Relaxed structures: amorphous Hf53Si40Zr7 oxynitride with 34% N

A learned potential made each cell by melting and quenching, and DFT then relaxed it at 0 K.

A cell of the glass, with its volume free (Hf20N22O43Si15Zr3), relaxed in r2SCAN+rVV10:
103
Lattice="10.7737 0 0 0 10.7737 0 0 0 10.7737" pbc="T T T"
O 2.258 1.692 0.138
O 4.45 0.327 0.209
Hf 4.178 2.333 0.32
Si 8.763 0.198 0.362
Hf 7.448 2.648 0.627
N 6.329 8.861 0.739
Si 7.947 8.272 0.893
O 4.69 4.235 1.016
N 9.122 1.599 1.204
O 8.27 4.249 1.321
N 1.247 5.974 1.345
O 8.931 9.626 1.347
Hf 2.41 0.057 1.485
O 4.066 6.488 1.577
O 0.451 3.412 1.736
N 8.137 6.885 1.802
N 0.905 8.936 1.816
O 3.749 9.167 1.793
O 5.975 2.149 1.923
Hf 2.399 7.55 2.177
Si 5.417 9.186 2.152
O 0.528 0.891 2.316
O 3.281 1.747 2.293
Si 10.299 2.203 2.281
Si 4.26 5.043 2.409
Si 1.131 4.708 2.451
N 2.782 4.314 2.963
N 5.701 10.571 3.191
Hf 0.118 9.964 3.34
Si 5.798 1.47 3.419
Hf 7.114 6.535 3.494
N 5.729 8.139 3.521
Si 3.08 2.727 3.597
N 5.434 5.181 3.581
O 0.063 5.103 3.677
O 2.031 10.365 3.786
N 9.756 2.652 3.876
O 2.502 7.053 4.007
O 7.989 4.669 4.138
Si 9.585 4.29 4.338
O 9.07 10.419 4.283
N 4.542 2.32 4.386
O 1.766 2.503 4.522
N 6.967 1.937 4.587
Si 5.546 9.492 4.574
Hf 6.001 3.843 5.054
O 0.276 8.971 5.128
N 8.361 7.095 5.185
Hf 8.786 1.45 5.253
N 4.29 10.159 5.497
Hf 3.424 6.517 5.688
Hf 9.158 8.864 5.676
O 6.814 9.472 5.69
Hf 2.176 10.07 5.777
O 0.223 0.995 5.989
O 3.894 4.532 6
O 9.61 4.708 6.035
Si 1.416 2.166 6.063
O 5.181 7.222 6.223
Zr 4.634 1.181 6.376
Si 8.424 5.86 6.351
O 6.962 5.035 6.541
O 2.624 8.298 6.474
N 2.663 1.264 6.76
O 5.813 2.788 6.919
O 8.469 10.656 6.858
O 1.172 3.513 6.985
O 9.071 2.241 7.194
Si 6.998 10.007 7.24
O 2.585 6.206 7.552
O 9.747 8.758 7.691
O 5.948 0.255 7.865
Hf 3.175 4.313 7.926
Zr 6.075 6.82 7.895
O 1.192 10.132 7.857
Hf 10.203 0.303 7.962
N 8.379 6.421 7.956
Hf 10.242 3.588 8.321
N 7.123 8.792 8.404
Zr 6.592 3.735 8.452
N 5.002 5.043 8.511
Hf 2.733 8.203 8.504
Si 8.648 7.95 8.624
O 3.679 10.084 8.675
O 0.396 1.842 8.837
Hf 2.329 0.846 9.041
O 3.558 2.534 8.996
N 4.629 7.737 9.321
O 8.417 3.653 9.48
N 10.662 5.022 9.741
Hf 5.484 9.82 9.758
O 2.729 5.107 9.94
N 1.386 7.473 9.889
O 9.783 10.517 9.899
O 5.934 2.695 10.004
O 6.742 5.789 10.108
N 8.972 7.812 10.281
Si 1.255 5.817 10.386
Hf 4.713 5.933 10.399
O 1.677 10.172 10.433
O 7.328 0.486 10.464
Hf 8.7 5.572 10.708
Hf 0.171 8.85 10.719

A cell of the glass, with its volume free (Hf20N22O41Si15Zr2), relaxed in r2SCAN+rVV10:
100
Lattice="10.7759 0 0 0 10.7759 0 0 0 10.7759" pbc="T T T"
O 3.066 6.553 0.125
N 5.838 6.573 0.321
N 1.57 10.31 0.402
Si 4.139 3.032 0.525
Si 8.351 1.45 0.744
N 3.47 1.511 0.749
N 0.195 4.787 0.655
O 0.33 2.106 0.823
O 2.969 4.148 0.949
Hf 6.957 4.552 0.914
O 9.717 8.176 0.911
N 8.596 3.102 1.015
N 4.194 8.788 0.982
Si 4.365 7.051 1.057
O 6.83 0.888 1.205
Hf 6.082 9.709 1.311
Si 10.266 3.416 1.402
Hf 0.33 6.62 1.63
Hf 0.014 9.786 1.559
N 5.382 3.465 1.656
O 1.478 8.242 1.684
O 9.215 0.38 1.754
Hf 3.101 10.705 1.949
O 7.292 5.626 2.488
O 7.441 8.994 2.485
O 4.065 6.496 2.573
O 5.019 0.029 2.655
Hf 5.816 1.877 2.966
Zr 3.355 4.439 3.074
O 1.474 5.671 3.094
N 10.173 3.698 3.176
N 9.838 6.492 3.165
O 2.276 0.984 3.364
O 7.736 2.232 3.417
Hf 7.943 7.182 3.46
O 0.233 9.758 3.527
O 2.906 9.299 3.729
Zr 8.541 0.068 3.81
Si 0.031 5.195 3.837
O 4.399 2.721 4.086
O 1.995 3.579 4.133
Si 9.086 2.835 4.186
Hf 3.825 7.627 4.389
O 5.816 7.683 4.376
Si 1.48 9.505 4.582
O 6.625 0.311 4.655
N 9.657 1.368 4.844
O 8.797 9.114 4.835
O 3.695 5.592 4.915
Hf 2.644 1.97 5.013
O 1.597 7.992 5.321
O 8.464 3.797 5.36
N 7.966 6.527 5.426
N 10.626 5.385 5.534
N 1.484 10.752 5.741
Si 8.937 5.258 5.919
Hf 6.336 7.257 6.33
Hf 5.805 10.572 6.317
O 4.026 0.887 6.382
N 4.373 8.59 6.38
O 1.22 2.694 6.509
Si 3.897 5.158 6.515
Si 8.842 8.977 6.452
Hf 10.698 1.003 6.689
O 3.773 3.556 6.745
Hf 0.763 6.701 6.796
O 5.409 5.589 6.88
O 9.971 7.927 6.967
N 7.188 9.086 7.026
O 9.222 10.455 7.152
N 2.864 6.264 7.338
O 8.704 5.129 7.536
Hf 2.535 10.511 7.553
N 6.51 1.259 7.746
Si 3.62 7.744 7.662
O 9.985 2.722 7.899
Si 0.746 3.46 7.902
Hf 4.603 2.237 8.106
O 0.548 5.086 8.116
O 2.382 8.647 8.344
N 0.974 0.52 8.43
O 6.942 6.852 8.547
Hf 8.047 2.608 8.564
Hf 7.885 10.206 8.823
O 3.603 0.765 8.933
Si 7.976 5.59 8.896
O 4.621 7.821 8.953
N 1.816 3.243 9.183
O 9.305 8.986 9.35
N 7.314 4.211 9.534
Si 6.012 7.538 9.735
O 4.695 3.26 9.781
N 8.427 1.097 9.861
O 8.905 6.377 9.971
N 0.702 7.188 10.001
Hf 1.658 5.1 10.102
Si 9.875 7.686 10.083
O 6.607 9.09 10.072
Hf 1.69 1.445 10.217
Hf 2.293 8.472 10.518

A cell of the glass, with its volume free (Hf20N22O43Si15Zr3), relaxed in r2SCAN+rVV10:
103
Lattice="10.9009 0 0 0 10.9009 0 0 0 10.9009" pbc="T T T"
Si 10.448 3.949 0.053
N 3.832 3.065 0.206
Hf 5.556 1.478 0.321
N 1.721 1.423 0.428
N 6.622 3.337 0.511
O 1.067 4.028 0.627
Hf 2.726 7.021 0.632
Hf 10.742 0.759 0.721
O 3.861 8.638 0.751
O 9.456 9.949 0.804
Si 2.288 2.921 0.94
Zr 0.004 8.431 0.967
O 6.258 10.586 0.997
O 9.298 4.64 1.062
O 7.044 8.166 1.134
O 3.759 5.574 1.249
Hf 8.043 6.353 1.407
Hf 8.353 2.69 1.635
O 1.174 10.161 1.833
O 3.693 10.857 1.836
Hf 4.825 4.074 1.903
Hf 5.356 9.087 1.959
O 6.286 5.561 2.058
O 9.723 7.329 2.15
N 1.568 7.533 2.174
O 9.891 1.352 2.409
O 5.284 1.947 2.417
O 2.598 3.308 2.524
Si 2.4 10.724 2.849
O 7.592 1.148 3.14
O 7.946 3.698 3.21
O 5.295 7.679 3.374
Si 6.007 1.095 3.601
O 8.404 9.132 3.642
O 8.121 6.19 3.682
O 1.979 1.025 3.8
Si 1.898 7.998 3.756
O 2.887 9.406 3.766
N 5.734 10.271 3.823
O 10.466 3.202 3.983
N 4.768 4.393 4.08
Hf 6.145 5.963 4.09
Hf 1.462 2.966 4.239
Hf 9.542 7.546 4.189
Hf 9.312 1.201 4.45
Si 7.224 9.727 4.546
O 3.001 7.132 4.58
N 0.537 8.342 4.675
Hf 8.808 4.214 4.915
Hf 4.546 8.553 5.138
N 5.785 1.833 5.165
O 1.745 4.761 5.174
O 10.585 10.846 5.207
Si 5.46 3.504 5.395
O 6.844 4.446 5.588
O 6.68 8.529 5.569
N 9.874 5.801 5.741
N 7.834 10.882 5.66
Hf 3.513 5.493 5.81
O 5.132 6.695 5.787
O 8.882 2.512 5.894
Si 10.841 9.403 5.891
O 0.899 2.694 6.237
N 9.342 8.489 6.221
Si 6.578 0.896 6.383
O 4.347 3.734 6.583
O 3.348 8.873 6.709
Si 9.541 6.93 6.938
O 5.712 10.477 7.004
Zr 0.861 4.918 7.138
Hf 7.64 9.219 7.336
N 0.641 9.547 7.427
N 2.469 6.027 7.476
Si 1.261 1.964 7.648
N 2.736 1.165 7.684
O 7.021 1.638 7.711
O 8.08 6.876 7.764
N 10.826 6.795 7.998
Hf 3.872 10.466 8.006
Hf 1.904 7.991 8.093
N 10.732 1.276 8.286
O 1.736 3.394 8.477
Si 10.757 10.5 8.586
O 9.066 10.22 8.684
Zr 8.693 1.888 8.83
Hf 3.688 2.721 9.008
O 5.403 3.735 9.036
O 8.057 3.753 9.045
N 6.903 8.607 9.191
N 2.962 9.182 9.303
Si 7.668 7.105 9.38
O 10.524 4.874 9.6
Si 10.542 6.53 9.647
N 4.308 0.712 9.785
Si 6.718 4.144 9.881
O 6.886 5.824 10.116
O 0.517 10.197 10.103
O 7.51 0.926 10.286
N 9.108 7.18 10.361
N 0.996 7.255 10.367
Hf 7.729 9.791 10.72
N 9.755 2.409 10.817
Hf 2.785 10.526 10.844

A cell of the glass, with its volume free (Hf20N22O43Si15Zr3), relaxed in r2SCAN+rVV10:
103
Lattice="10.7694 0 0 0 10.7694 0 0 0 10.7694" pbc="T T T"
Si 9.786 0.327 0.185
Hf 3.103 3.182 0.179
Hf 2.716 10.338 0.291
Zr 10.154 3.807 0.496
Zr 2.605 6.953 0.495
O 6.569 0.305 0.816
O 9.468 9.639 0.887
O 1.3 3.721 1.025
N 9.536 1.707 1.247
O 9.126 7.291 1.504
O 0.898 6.641 1.676
O 6.219 8.229 1.838
Hf 0.153 8.601 1.815
O 2.261 8.786 1.919
N 3.947 0.095 1.978
N 4.063 3.143 1.986
Hf 7.31 2.094 2.073
O 3.106 5.712 2.101
O 10.009 4.609 2.234
O 6.528 4.019 2.426
Hf 5.868 10.128 2.53
O 0.686 10.659 2.632
Si 4.2 1.635 2.741
Hf 1.153 4.948 2.784
O 7.996 0.31 3.009
Hf 7.887 7.459 3.072
Hf 10.078 1.341 3.254
Hf 4.552 4.863 3.253
N 5.751 1.336 3.427
Hf 2.542 10.151 3.434
O 8.491 2.772 3.615
O 6.207 6.299 3.555
N 10.133 8.214 3.648
O 0.74 2.751 3.674
N 3.152 1.402 4.132
N 7.122 9.046 4.227
O 4.428 9.52 4.159
O 2.669 4.193 4.299
Hf 7.437 4.44 4.255
N 8.721 5.996 4.388
Si 2.101 2.647 4.618
Si 7.99 10.513 4.615
O 0.778 6.078 4.747
O 3.848 6.582 4.657
Si 10.073 6.881 4.768
N 9.664 10.713 4.834
O 5.343 4.229 5.007
Si 10.535 9.308 4.967
Hf 5.433 7.913 5.062
N 1.468 9.445 5.088
Zr 5.062 0.519 5.485
N 7.173 0.707 5.767
Hf 2.51 6.334 6.042
N 9.898 8.085 6.033
O 1.651 2.423 6.139
O 7.393 3.459 6.06
O 6.445 6.653 6.257
O 5.523 9.394 6.474
Si 7.906 1.975 6.582
Si 2.148 9.501 6.626
O 9.494 1.969 6.697
O 3.328 10.698 6.719
O 4.776 2.003 6.901
Hf 5.499 3.88 7
N 3.031 8.043 6.952
O 3.782 5.294 7.352
Hf 0.348 2.631 7.634
O 0.506 4.547 7.618
O 0.808 9.763 7.569
Si 9.908 7.82 7.655
Si 6.878 6.585 7.793
O 0.499 6.914 7.854
O 7.267 2.217 8.128
O 8.436 7.088 8.095
Hf 4.462 9.106 8.174
N 6.661 5.01 8.329
Hf 3.481 1.341 8.541
O 5.807 7.583 8.597
O 1.876 2.418 8.871
Si 0.573 5.607 8.875
Si 3.678 5.17 9.046
O 9.964 8.751 9.009
N 2.771 10.093 9.019
O 5.697 10.548 9.095
N 4.424 3.596 9.217
Si 0.885 9.596 9.238
O 9.706 2.826 9.299
Si 8.245 2.124 9.428
N 2.125 5.529 9.609
N 8.465 0.492 9.76
N 10.114 5.617 10.026
Si 6.995 10.449 10.1
Hf 6.177 4.516 10.182
O 7.332 8.844 10.223
N 0.586 0.117 10.32
N 4.536 5.908 10.416
Hf 8.957 7.322 10.353
O 1.231 8.336 10.353
N 3.532 1.348 10.57
O 7.465 2.951 10.685
O 7.261 6.178 10.738
O 3.991 8.544 10.689
Hf 5.763 7.593 10.762

A cell of the glass, with its volume free (Hf20N22O43Si16Zr2), relaxed in r2SCAN+rVV10:
103
Lattice="10.8909 0 0 0 10.8909 0 0 0 10.8909" pbc="T T T"
Hf 6.054 0.711 0.061
O 2.862 8.111 0.148
O 5.901 7.215 0.23
Si 9.553 7.709 0.161
O 2.017 10.468 0.314
O 0.302 7.506 0.465
O 4.759 10.128 0.645
O 3.86 4.232 0.812
N 5.009 1.999 1.03
N 6.635 4.36 0.996
Si 8.207 3.696 1.067
Hf 7.285 6.303 1.349
O 1.555 5.507 1.386
Si 5.311 3.53 1.534
Hf 3.039 1.34 1.638
N 7.074 0.027 1.686
O 9.059 4.917 1.707
Hf 1.702 8.958 1.698
N 8.944 7.509 1.811
Hf 8.761 9.565 1.906
O 8.155 2.452 2.102
Si 2.773 4.699 2.078
O 10.764 9.508 2.416
N 2.29 3.134 2.621
Zr 10.527 6.21 2.582
Hf 5.409 9.796 2.659
O 3.76 5.782 2.827
O 3.483 8.804 2.763
O 1.916 0.038 2.878
Si 7.746 1.102 2.893
O 9.136 0.284 3.134
O 1.29 7.355 3.093
O 5.153 3.483 3.195
N 4.484 0.59 3.281
N 6.581 6.342 3.401
N 7.314 9.013 3.5
O 0.042 1.869 3.617
O 0.168 4.601 3.59
Si 0.947 3.186 3.733
Hf 0.079 10.821 3.993
Si 7.575 7.439 4.216
Hf 2.84 7.453 4.326
N 7.023 0.984 4.425
Hf 5.236 5.189 4.408
N 9.25 6.925 4.422
Hf 3.167 10.565 4.567
O 1.706 9.107 4.842
Hf 5.321 2.049 4.922
O 4.545 8.924 4.924
O 3.013 5.472 5.021
Hf 7.568 10.076 5.325
N 1.435 3.145 5.37
O 6.339 3.821 5.413
N 9.622 10.01 5.567
O 7.074 7.956 5.746
N 1.369 0.375 5.784
Si 9.831 6.931 5.943
O 4.067 0.736 5.969
Si 2.62 4.211 6.002
N 4.016 3.335 6.321
O 5.304 6.06 6.332
O 0.49 7.256 6.26
Si 0.976 1.9 6.415
N 2.976 7.727 6.654
Hf 5.162 8.048 6.7
O 10.227 1.674 6.838
Si 9.773 0.049 6.944
Hf 1.459 9.474 6.941
O 6.297 9.997 7.027
O 5.935 1.772 7.172
O 9.079 6.478 7.245
N 1.773 5.01 7.263
Si 1.788 6.682 7.277
O 8.259 0.475 7.445
Hf 5.713 4.164 7.456
Hf 3.802 1.656 7.868
O 7.655 3.687 7.935
Si 6.556 0.476 7.993
N 1.628 2.309 7.963
O 10.767 10.225 8.024
Si 1.094 3.935 8.447
N 2.607 10.433 8.377
O 10.32 4.045 8.456
O 1.259 7.262 8.708
Hf 8.981 2.283 8.764
Hf 8.561 5.332 8.785
O 6.358 5.81 8.796
O 5.004 8.179 8.827
O 5.149 0.152 9.026
N 4.489 3.293 8.983
O 7.296 1.169 9.401
Zr 1.231 0.708 9.634
O 3.859 6.076 9.741
Si 5.317 6.74 9.685
O 10.289 1.352 9.861
N 1.833 4.356 9.882
Hf 3.721 9.531 9.871
Si 3.276 3.473 10.149
N 8.663 6.536 10.307
O 8.64 3.458 10.411
Hf 1.948 6.381 10.408
N 2.702 1.893 10.526
O 9.213 9.289 10.827

A cell of the glass, with its volume free (Hf20N22O43Si15Zr3), relaxed in r2SCAN+rVV10:
103
Lattice="10.8305 0 0 0 10.8305 0 0 0 10.8305" pbc="T T T"
Si 0.705 1.352 0.139
Hf 9.906 5.833 0.067
N 4.355 0.627 0.341
N 7.764 8.81 0.258
Si 8.204 10.482 0.255
Si 2.968 10.456 0.42
O 0.588 4.696 0.467
N 7.723 5.726 0.536
Hf 5.597 9.773 0.58
Zr 3.743 6.764 0.699
O 3.019 4.853 0.869
O 5.668 7.639 0.882
N 1.835 2.264 1.023
Si 7.281 7.361 1.028
O 10.349 1.111 1.187
Si 6.636 4.51 1.176
O 5.302 5.319 1.67
O 2.062 7.211 1.728
O 8.058 0.255 1.798
O 2.578 10.138 2
N 10.257 6.391 2.143
O 10.349 9.385 2.169
O 6.671 3.376 2.333
Hf 1.382 5.26 2.368
O 5.593 10.003 2.595
Si 1.635 2.381 2.749
O 7.617 7.311 2.707
Hf 9.952 0.293 2.92
Zr 0.682 8.122 3.017
N 0.506 3.608 3.191
Hf 4.813 3.998 3.234
Si 9.07 6.55 3.374
O 4.33 7.863 3.404
N 3.13 2.697 3.492
O 3.341 5.387 3.485
Zr 6.964 0.778 3.6
O 0.918 1.09 3.581
Hf 3.603 9.765 3.653
O 8.784 1.746 3.872
O 5.313 1.769 4.051
Hf 6.174 8.279 4.147
N 8.615 5.095 4.157
O 7.735 9.86 4.208
O 1.199 6.279 4.301
N 9.84 7.681 4.436
O 2.131 8.691 4.492
Hf 9.914 3.397 4.581
Si 3.828 1.872 4.788
O 3.002 0.451 4.949
N 5.791 4.538 4.933
Hf 3.208 6.67 5.044
O 5.248 9.909 5.108
O 10.324 10.393 5.069
Si 7.428 4.726 5.316
O 7.476 7.536 5.475
O 5.05 7.407 5.749
Hf 8.88 9.07 5.741
Hf 1.037 0.649 5.763
O 8.093 3.245 5.863
Hf 0.009 6.621 5.974
O 0.166 2.37 6.079
O 6.968 0.952 6.199
N 4.078 2.475 6.326
O 10.322 4.758 6.287
N 3.435 5.356 6.66
O 7.325 5.384 6.827
Hf 5.07 4.255 6.898
O 1.711 7.022 6.908
Si 7.58 2.201 7.046
Hf 5.802 10.29 7.004
O 9.894 7.989 7.179
Hf 6.432 7.276 7.315
N 7.483 9.255 7.438
N 2.216 0.873 7.536
O 8.999 1.712 7.765
Si 3.586 1.791 7.787
O 0.056 10.623 7.867
Hf 10.672 3.636 7.982
Si 2.464 5.901 7.952
N 6.611 2.992 8.151
O 4.931 8.64 8.183
O 4.849 0.705 8.264
O 2.343 9.169 8.335
O 5.551 5.661 8.447
N 1.41 4.669 8.545
Si 1.606 10.573 8.611
Si 9.93 0.854 8.812
O 7.75 6.932 8.903
Hf 8.981 8.523 8.992
N 3.726 2.86 9.119
Hf 7.262 4.848 9.097
Si 3.544 8.356 9.077
O 9.31 4.585 9.183
N 3.158 6.722 9.348
N 0.114 2.076 9.495
N 9.288 10.542 9.825
Hf 5.419 1.904 9.92
O 10.33 7.462 9.988
Hf 2.195 3.718 10.326
N 1.578 10.819 10.309
O 6.817 0.346 10.425
O 6.356 3.663 10.626
N 3.727 8.962 10.687
